Relaxed structures from a DFT study of pyridine adsorbed on bare bixbyite In2O3(111)

They can include metastable forms and reference structures, such as a clean host or a free molecule. Learned potentials proposed many of the starting structures, and made any amorphous part.

A slab (C5H5In48NO72), relaxed in r2SCAN+rVV10 with the first 40 atoms held:
131
Lattice="14.3236 0 0 -7.1618 12.4046 0 0 0 29" pbc="T T F"
O -0.072 6.263 5
O 1.769 9.211 5
O -1.705 9.331 5
O 3.417 6.011 5.369
O -3.668 6.436 5.37
O 0.243 12.359 5.369
O 10.505 0.03 5.508
O 8.788 2.981 5.468
O 1.933 3.287 5.507
O 5.347 3.3 5.468
O 7.343 6.12 5.468
O 9.039 9.083 5.508
In -0.003 8.268 5.784
In 6.966 1.944 5.857
In 9.152 5.06 5.857
In 5.36 5.396 5.857
In -1.804 5.543 5.966
In 3.259 8.071 5.965
In -1.462 11.191 5.966
In 10.611 2.016 6.104
In 3.6 2.203 6.105
In 1.517 5.307 6.093
In 7.268 8.181 6.105
In -3.327 8.433 6.094
In 1.802 11.065 6.093
In 0.326 2.225 6.333
In -5.4 11.005 6.333
In 5.066 11.575 6.333
O 1.904 0.682 6.372
O 12.775 1.308 6.37
O 6.798 10.41 6.373
O 5.116 0.781 6.595
O 11.085 4.04 6.595
O 5.277 7.579 6.595
O -0.346 4.232 6.854
O 3.665 9.989 6.854
O -3.326 10.585 6.854
O 1.596 7.308 7.069
O -1.633 7.364 7.07
O 0.03 10.133 7.069
O 7.216 2.197 7.959
O 5.46 5.044 7.952
O 8.803 5.151 7.957
O 10.515 1.815 8.231
O 3.469 2.383 8.234
O 7.492 8.202 8.234
O 1.923 4.872 8.37
O -3.906 8.293 8.375
O 1.976 11.654 8.361
O 0.31 1.993 8.47
O -5.596 11.136 8.47
O 5.285 11.678 8.464
In 5.606 7.125 8.748
In 2.042 0.824 8.829
In 5.345 1.29 8.753
In 12.583 1.359 8.811
In 10.523 3.988 8.751
In 6.852 10.215 8.83
In 7.157 4.132 8.972
In -0.009 4.154 8.987
In -3.578 10.331 8.977
In 3.581 10.344 8.963
In 1.715 6.913 9.132
In -2.038 7.426 9.128
In 0.301 10.46 9.112
In 8.714 1.145 9.189
In 3.788 4.283 9.18
In 8.973 6.977 9.189
O 1.881 9.021 9.442
O -0.333 6.265 9.539
O -1.567 9.52 9.494
O -1.94 3.392 9.565
O 5.181 9.03 9.582
O -3.254 12.375 9.582
O 6.823 0.064 9.712
O 10.838 5.882 9.709
O 3.817 6.451 9.689
O 5.51 3.113 9.988
O 8.864 3.216 9.989
O 7.101 6.068 9.987
O 1.626 0.9 10.882
O 12.713 0.945 10.863
O 7.128 10.535 10.882
O 0.333 4.029 11.106
O -3.84 10.086 11.1
O 3.5 10.687 11.085
O 3.234 4.222 11.34
O 9.033 0.686 11.35
O 1.589 6.993 11.431
O 9.198 7.485 11.353
O -1.897 7.574 11.642
In 2.1 9.111 11.571
In -1.765 9.653 11.629
O 0.36 10.264 11.584
In -0.292 6.041 11.749
In 7.044 0.083 11.839
In -1.543 2.947 11.797
In 10.715 6.063 11.838
In 3.713 6.256 11.808
In 5.354 9.601 11.854
In -3.842 12.238 11.856
In 11.053 0.191 11.981
In 1.787 2.727 11.977
In 8.621 9.477 11.984
In 8.953 2.868 12.089
In 5.153 3.208 12.084
In 7.35 6.32 12.086
In 7.153 12.396 12.153
O -1.989 4.934 12.411
O -1.887 11.586 12.447
O 6.964 2.146 12.484
O 8.96 4.963 12.487
O 5.523 5.29 12.49
O 3.805 8.241 12.464
O 3.646 1.835 12.602
O 10.894 2.24 12.59
O 6.913 8.31 12.59
O 0.042 1.991 12.946
O -5.466 11.339 12.955
O 5.383 11.456 12.951
N 0.62 5.677 13.947
H 2.088 7.138 13.867
H -0.758 4.182 14.243
C 1.814 6.186 14.306
C 0.226 4.533 14.522
C 2.671 5.544 15.182
C 1.032 3.818 15.4
H 3.626 5.995 15.421
C 2.283 4.318 15.719
H 0.679 2.87 15.781
H 2.947 3.769 16.376

A slab (C5H5In48NO72), relaxed in r2SCAN+rVV10 with the first 40 atoms held:
131
Lattice="14.3236 0 0 -7.1618 12.4046 0 0 0 29" pbc="T T F"
O -0.072 6.263 5
O 1.769 9.211 5
O -1.705 9.331 5
O 3.417 6.011 5.369
O -3.668 6.436 5.37
O 0.243 12.359 5.369
O 10.505 0.03 5.508
O 8.788 2.981 5.468
O 1.933 3.287 5.507
O 5.347 3.3 5.468
O 7.343 6.12 5.468
O 9.039 9.083 5.508
In -0.003 8.268 5.784
In 6.966 1.944 5.857
In 9.152 5.06 5.857
In 5.36 5.396 5.857
In -1.804 5.543 5.966
In 3.259 8.071 5.965
In -1.462 11.191 5.966
In 10.611 2.016 6.104
In 3.6 2.203 6.105
In 1.517 5.307 6.093
In 7.268 8.181 6.105
In -3.327 8.433 6.094
In 1.802 11.065 6.093
In 0.326 2.225 6.333
In -5.4 11.005 6.333
In 5.066 11.575 6.333
O 1.904 0.682 6.372
O 12.775 1.308 6.37
O 6.798 10.41 6.373
O 5.116 0.781 6.595
O 11.085 4.04 6.595
O 5.277 7.579 6.595
O -0.346 4.232 6.854
O 3.665 9.989 6.854
O -3.326 10.585 6.854
O 1.596 7.308 7.069
O -1.633 7.364 7.07
O 0.03 10.133 7.069
O 7.218 2.191 7.961
O 5.455 5.054 7.957
O 8.805 5.16 7.954
O 10.517 1.816 8.234
O 3.476 2.38 8.236
O 7.487 8.206 8.235
O 1.931 4.862 8.369
O -3.918 8.294 8.364
O 1.973 11.644 8.364
O 0.309 1.987 8.469
O -5.601 11.141 8.468
O 5.278 11.682 8.47
In 2.049 0.826 8.829
In 5.363 1.274 8.773
In 12.58 1.364 8.826
In 10.528 3.99 8.752
In 5.601 7.126 8.753
In 6.847 10.22 8.826
In -0.002 4.131 8.975
In 7.16 4.135 8.967
In -3.587 10.334 8.971
In 3.573 10.34 8.971
In 1.738 6.902 9.111
In -2.051 7.445 9.116
In 0.299 10.47 9.128
In 8.711 1.143 9.199
In 3.794 4.276 9.185
In 8.969 6.978 9.189
O -0.314 6.278 9.479
O 1.878 8.988 9.461
O -1.576 9.534 9.473
O -1.935 3.403 9.582
O 5.177 9.031 9.579
O -3.253 12.372 9.577
O 10.849 5.885 9.713
O 3.803 6.453 9.713
O 6.839 0.067 9.774
O 5.512 3.12 9.977
O 8.868 3.243 9.98
O 7.098 6.072 9.988
O 1.638 0.904 10.883
O 12.74 0.967 10.879
O 7.119 10.547 10.88
O 0.344 4.033 11.098
O -3.85 10.085 11.088
O 3.489 10.679 11.096
O 9.085 0.723 11.305
O 3.242 4.222 11.349
O 9.197 7.489 11.35
In -0.333 6.043 11.61
O 1.551 6.94 11.574
O -1.911 7.587 11.576
In 2.089 9.067 11.584
In -1.77 9.674 11.607
O 0.362 10.225 11.555
In 10.722 6.07 11.84
In 3.716 6.248 11.839
In 5.35 9.61 11.843
In -1.515 2.967 11.86
In -3.827 12.239 11.854
In 7.128 0.046 11.96
In 11.068 0.216 11.958
In 1.807 2.724 11.984
In 8.617 9.485 11.976
In 8.97 2.881 12.073
In 5.177 3.207 12.073
In 7.356 6.327 12.085
In 0.003 0.001 12.163
O -1.889 11.581 12.445
O 6.985 2.182 12.474
O -1.934 4.986 12.451
O 8.98 4.978 12.493
O 5.533 5.293 12.488
O 3.81 8.237 12.451
O 3.671 1.835 12.598
O 10.914 2.271 12.601
O 6.91 8.319 12.583
O 0.074 2.005 12.959
O -5.461 11.342 12.952
O 5.378 11.467 12.958
H 2.43 10.965 13.474
N 0.943 12.26 14.087
C 2.117 11.641 14.264
H 6.721 1.167 14.857
C 7.667 0.676 15.049
H 3.888 11.349 15.419
C 2.924 11.838 15.371
C 8.397 0.909 16.205
C 9.631 0.295 16.362
H 8.006 1.583 16.956
H 10.235 0.486 17.24

A slab (C5H5In48NO72), relaxed in r2SCAN+rVV10 with the first 40 atoms held:
131
Lattice="14.3236 0 0 -7.1618 12.4046 0 0 0 29" pbc="T T F"
O -0.072 6.263 5
O 1.769 9.211 5
O -1.705 9.331 5
O 3.417 6.011 5.369
O -3.668 6.436 5.37
O 0.243 12.359 5.369
O 10.505 0.03 5.508
O 8.788 2.981 5.468
O 1.933 3.287 5.507
O 5.347 3.3 5.468
O 7.343 6.12 5.468
O 9.039 9.083 5.508
In -0.003 8.268 5.784
In 6.966 1.944 5.857
In 9.152 5.06 5.857
In 5.36 5.396 5.857
In -1.804 5.543 5.966
In 3.259 8.071 5.965
In -1.462 11.191 5.966
In 10.611 2.016 6.104
In 3.6 2.203 6.105
In 1.517 5.307 6.093
In 7.268 8.181 6.105
In -3.327 8.433 6.094
In 1.802 11.065 6.093
In 0.326 2.225 6.333
In -5.4 11.005 6.333
In 5.066 11.575 6.333
O 1.904 0.682 6.372
O 12.775 1.308 6.37
O 6.798 10.41 6.373
O 5.116 0.781 6.595
O 11.085 4.04 6.595
O 5.277 7.579 6.595
O -0.346 4.232 6.854
O 3.665 9.989 6.854
O -3.326 10.585 6.854
O 1.596 7.308 7.069
O -1.633 7.364 7.07
O 0.03 10.133 7.069
O 7.218 2.19 7.962
O 5.455 5.054 7.957
O 8.806 5.16 7.954
O 10.517 1.816 8.234
O 3.476 2.379 8.236
O 7.487 8.205 8.235
O 1.931 4.862 8.369
O -3.918 8.294 8.365
O 1.973 11.644 8.364
O 0.309 1.987 8.469
O -5.601 11.141 8.468
O 5.278 11.682 8.47
In 2.05 0.826 8.829
In 5.363 1.274 8.774
In 12.579 1.364 8.826
In 10.528 3.99 8.752
In 5.602 7.126 8.753
In 6.848 10.22 8.826
In -0.002 4.131 8.975
In 7.161 4.135 8.967
In -3.587 10.334 8.971
In 3.573 10.34 8.97
In 1.738 6.901 9.111
In -2.05 7.445 9.116
In 0.299 10.47 9.128
In 8.711 1.143 9.2
In 3.794 4.276 9.185
In 8.97 6.978 9.189
O -0.314 6.278 9.479
O 1.878 8.988 9.461
O -1.576 9.533 9.473
O -1.935 3.403 9.582
O 5.177 9.031 9.579
O -3.253 12.372 9.577
O 10.849 5.885 9.713
O 3.803 6.453 9.713
O 6.839 0.067 9.775
O 5.512 3.12 9.977
O 8.868 3.243 9.98
O 7.098 6.072 9.988
O 1.638 0.904 10.883
O 12.739 0.966 10.879
O 7.12 10.546 10.879
O 0.344 4.033 11.098
O -3.849 10.085 11.088
O 3.49 10.678 11.096
O 9.085 0.723 11.305
O 3.242 4.222 11.349
O 9.197 7.489 11.35
In -0.333 6.043 11.61
O 1.551 6.94 11.574
O -1.91 7.586 11.576
In 2.089 9.066 11.584
In -1.769 9.673 11.607
O 0.363 10.225 11.557
In 10.722 6.07 11.84
In 3.716 6.247 11.839
In 5.351 9.609 11.843
In -1.515 2.967 11.86
In -3.826 12.238 11.854
In 7.13 0.045 11.963
In 11.068 0.215 11.959
In 1.807 2.724 11.984
In 8.617 9.485 11.976
In 8.971 2.88 12.072
In 5.177 3.207 12.072
In 7.357 6.327 12.085
In 0.003 0 12.162
O -1.887 11.581 12.445
O 6.986 2.181 12.474
O -1.934 4.986 12.451
O 8.981 4.978 12.494
O 5.534 5.293 12.488
O 3.811 8.237 12.451
O 3.671 1.835 12.597
O 10.914 2.27 12.602
O 6.911 8.319 12.583
O 0.074 2.005 12.959
O -5.461 11.342 12.952
O 5.379 11.465 12.958
H 2.423 10.943 13.477
N 0.96 12.267 14.088
C 2.132 11.64 14.258
H 6.767 1.204 14.855
C 7.711 0.707 15.041
C 2.962 11.854 15.345
H 3.922 11.357 15.384
C 8.466 0.96 16.177
C 9.698 0.338 16.323
H 8.096 1.655 16.919
H 10.322 0.547 17.183

A slab (C5H5In48NO72), relaxed in r2SCAN+rVV10 with the first 40 atoms held:
131
Lattice="14.3236 0 0 -7.1618 12.4046 0 0 0 29" pbc="T T F"
O -0.072 6.263 5
O 1.769 9.211 5
O -1.705 9.331 5
O 3.417 6.011 5.369
O -3.668 6.436 5.37
O 0.243 12.359 5.369
O 10.505 0.03 5.508
O 8.788 2.981 5.468
O 1.933 3.287 5.507
O 5.347 3.3 5.468
O 7.343 6.12 5.468
O 9.039 9.083 5.508
In -0.003 8.268 5.784
In 6.966 1.944 5.857
In 9.152 5.06 5.857
In 5.36 5.396 5.857
In -1.804 5.543 5.966
In 3.259 8.071 5.965
In -1.462 11.191 5.966
In 10.611 2.016 6.104
In 3.6 2.203 6.105
In 1.517 5.307 6.093
In 7.268 8.181 6.105
In -3.327 8.433 6.094
In 1.802 11.065 6.093
In 0.326 2.225 6.333
In -5.4 11.005 6.333
In 5.066 11.575 6.333
O 1.904 0.682 6.372
O 12.775 1.308 6.37
O 6.798 10.41 6.373
O 5.116 0.781 6.595
O 11.085 4.04 6.595
O 5.277 7.579 6.595
O -0.346 4.232 6.854
O 3.665 9.989 6.854
O -3.326 10.585 6.854
O 1.596 7.308 7.069
O -1.633 7.364 7.07
O 0.03 10.133 7.069
O 7.217 2.191 7.961
O 5.452 5.053 7.958
O 8.805 5.159 7.953
O 10.516 1.814 8.235
O 3.479 2.381 8.238
O 7.485 8.205 8.235
O 1.934 4.863 8.372
O -3.923 8.29 8.359
O 1.972 11.643 8.368
O 0.309 1.987 8.469
O -5.604 11.142 8.467
O 5.278 11.681 8.47
In 10.53 3.989 8.747
In 2.05 0.827 8.829
In 5.363 1.274 8.777
In 12.578 1.362 8.829
In 5.6 7.126 8.754
In 6.846 10.219 8.826
In 0.001 4.133 8.974
In 7.157 4.136 8.963
In -3.594 10.332 8.964
In 3.574 10.339 8.971
In 1.742 6.906 9.111
In -2.052 7.441 9.112
In 0.299 10.468 9.134
In 8.708 1.139 9.203
In 3.795 4.274 9.195
In 8.967 6.977 9.188
O -0.308 6.282 9.481
O 1.893 8.986 9.465
O -1.588 9.53 9.452
O -1.933 3.404 9.581
O 5.177 9.03 9.582
O -3.255 12.37 9.577
O 10.849 5.883 9.712
O 3.803 6.451 9.718
O 6.837 0.076 9.783
O 5.517 3.12 9.989
O 8.868 3.241 9.971
O 7.098 6.071 9.988
O 1.636 0.905 10.882
O 12.73 0.964 10.882
O 7.121 10.544 10.879
O 0.347 4.035 11.097
O -3.857 10.085 11.08
O 3.497 10.682 11.1
O 9.08 0.722 11.32
O 9.197 7.489 11.349
O 3.244 4.224 11.358
O 0.347 10.221 11.489
In -0.327 6.045 11.611
O 1.549 6.956 11.6
O -1.911 7.586 11.574
In 2.099 9.09 11.595
In -1.782 9.671 11.579
In 10.726 6.073 11.838
In 3.716 6.248 11.843
In 5.354 9.61 11.848
In -1.512 2.968 11.855
In -3.825 12.236 11.853
In 7.115 0.057 11.98
In 11.064 0.205 11.975
In 1.811 2.724 11.984
In 8.616 9.484 11.977
In 8.978 2.891 12.052
In 5.19 3.201 12.09
In 7.358 6.327 12.086
In 0.006 0.003 12.156
O -1.93 4.988 12.449
O -1.887 11.563 12.446
O 7.007 2.175 12.499
O 8.985 4.98 12.488
O 5.538 5.29 12.491
O 3.817 8.235 12.458
O 3.677 1.831 12.583
O 10.918 2.276 12.604
O 6.913 8.319 12.59
O -5.459 11.342 12.95
O 0.075 2.007 12.956
O 5.393 11.468 12.962
H 0.468 9.909 13.97
N 1.053 11.878 14.029
H 8.889 1.397 14.317
C 1.247 10.581 14.31
C 9.113 0.352 14.494
C 2.375 10.112 14.966
H 2.503 9.051 15.133
C 3.115 12.377 15.145
H 10.997 0.725 15.437
C 3.352 11.024 15.35
H 4.279 10.689 15.796

A slab (C5H5In48NO72), relaxed in r2SCAN+rVV10 with the first 40 atoms held:
131
Lattice="14.3236 0 0 -7.1618 12.4046 0 0 0 29" pbc="T T F"
O -0.072 6.263 5
O 1.769 9.211 5
O -1.705 9.331 5
O 3.417 6.011 5.369
O -3.668 6.436 5.37
O 0.243 12.359 5.369
O 10.505 0.03 5.508
O 8.788 2.981 5.468
O 1.933 3.287 5.507
O 5.347 3.3 5.468
O 7.343 6.12 5.468
O 9.039 9.083 5.508
In -0.003 8.268 5.784
In 6.966 1.944 5.857
In 9.152 5.06 5.857
In 5.36 5.396 5.857
In -1.804 5.543 5.966
In 3.259 8.071 5.965
In -1.462 11.191 5.966
In 10.611 2.016 6.104
In 3.6 2.203 6.105
In 1.517 5.307 6.093
In 7.268 8.181 6.105
In -3.327 8.433 6.094
In 1.802 11.065 6.093
In 0.326 2.225 6.333
In -5.4 11.005 6.333
In 5.066 11.575 6.333
O 1.904 0.682 6.372
O 12.775 1.308 6.37
O 6.798 10.41 6.373
O 5.116 0.781 6.595
O 11.085 4.04 6.595
O 5.277 7.579 6.595
O -0.346 4.232 6.854
O 3.665 9.989 6.854
O -3.326 10.585 6.854
O 1.596 7.308 7.069
O -1.633 7.364 7.07
O 0.03 10.133 7.069
O 7.214 2.209 7.945
O 5.46 5.042 7.945
O 8.811 5.164 7.952
O 10.525 1.812 8.239
O 3.461 2.383 8.225
O 7.497 8.204 8.23
O 1.917 4.874 8.366
O -3.913 8.294 8.363
O 1.98 11.637 8.368
O 0.297 1.979 8.476
O -5.599 11.137 8.472
O 5.282 11.68 8.469
In 5.341 1.291 8.742
In 5.604 7.114 8.738
In 2.044 0.825 8.812
In 10.533 3.983 8.755
In 6.853 10.221 8.807
In 12.578 1.339 8.869
In -0.002 4.141 8.977
In 7.156 4.141 8.959
In -3.577 10.335 8.967
In 3.568 10.333 8.997
In 1.741 6.941 9.131
In -2.047 7.442 9.119
In 0.322 10.434 9.136
In 8.7 1.149 9.155
In 3.784 4.277 9.158
In 8.977 6.976 9.184
O -0.303 6.288 9.494
O 5.2 9.026 9.538
O -1.58 9.531 9.461
O -1.927 3.375 9.595
O 1.906 9.002 9.57
O -3.263 12.381 9.577
O 6.808 0.064 9.67
O 10.862 5.872 9.711
O 3.798 6.431 9.666
O 5.506 3.112 9.972
O 8.851 3.243 9.959
O 7.095 6.076 9.98
O 1.631 0.918 10.864
O 7.099 10.56 10.888
O 12.701 0.892 10.951
O 0.335 4.04 11.104
O -3.844 10.101 11.088
O 3.585 10.71 11.115
O 8.989 0.735 11.28
O 3.224 4.196 11.313
O 9.212 7.495 11.326
O 0.335 10.304 11.492
In -0.318 6.07 11.634
O 1.548 6.975 11.638
O -1.914 7.601 11.572
In -1.762 9.679 11.597
In 7.024 0.098 11.795
In -1.527 2.99 11.848
In 10.724 6.072 11.84
In 3.686 6.199 11.792
In 2.113 9.163 11.795
In 5.382 9.514 11.754
In -3.831 12.248 11.845
In 10.941 0.27 11.998
In 1.79 2.732 11.981
In 8.632 9.484 11.972
In 0.042 0.021 12.112
In 8.91 2.914 12.054
In 5.155 3.198 12.073
In 7.343 6.321 12.08
O 3.911 8.149 12.268
O -1.893 11.597 12.447
O 6.955 2.149 12.472
O 10.873 2.372 12.46
O -1.922 5.013 12.458
O 8.961 4.996 12.482
O 5.527 5.264 12.462
O 3.645 1.835 12.59
O 6.954 8.312 12.59
O 0.051 1.996 12.947
O -5.464 11.352 12.936
O 5.497 11.303 13.081
H 1.411 11.595 13.783
C 2.347 11.096 14.044
N 3.424 11.866 14.012
C 4.739 11.308 14.335
C 2.317 9.739 14.356
H 1.37 9.277 14.617
C 3.56 9.196 14.861
C 4.684 9.936 14.906
H 5.265 12.018 14.982
H 3.578 8.174 15.222
H 5.608 9.529 15.296
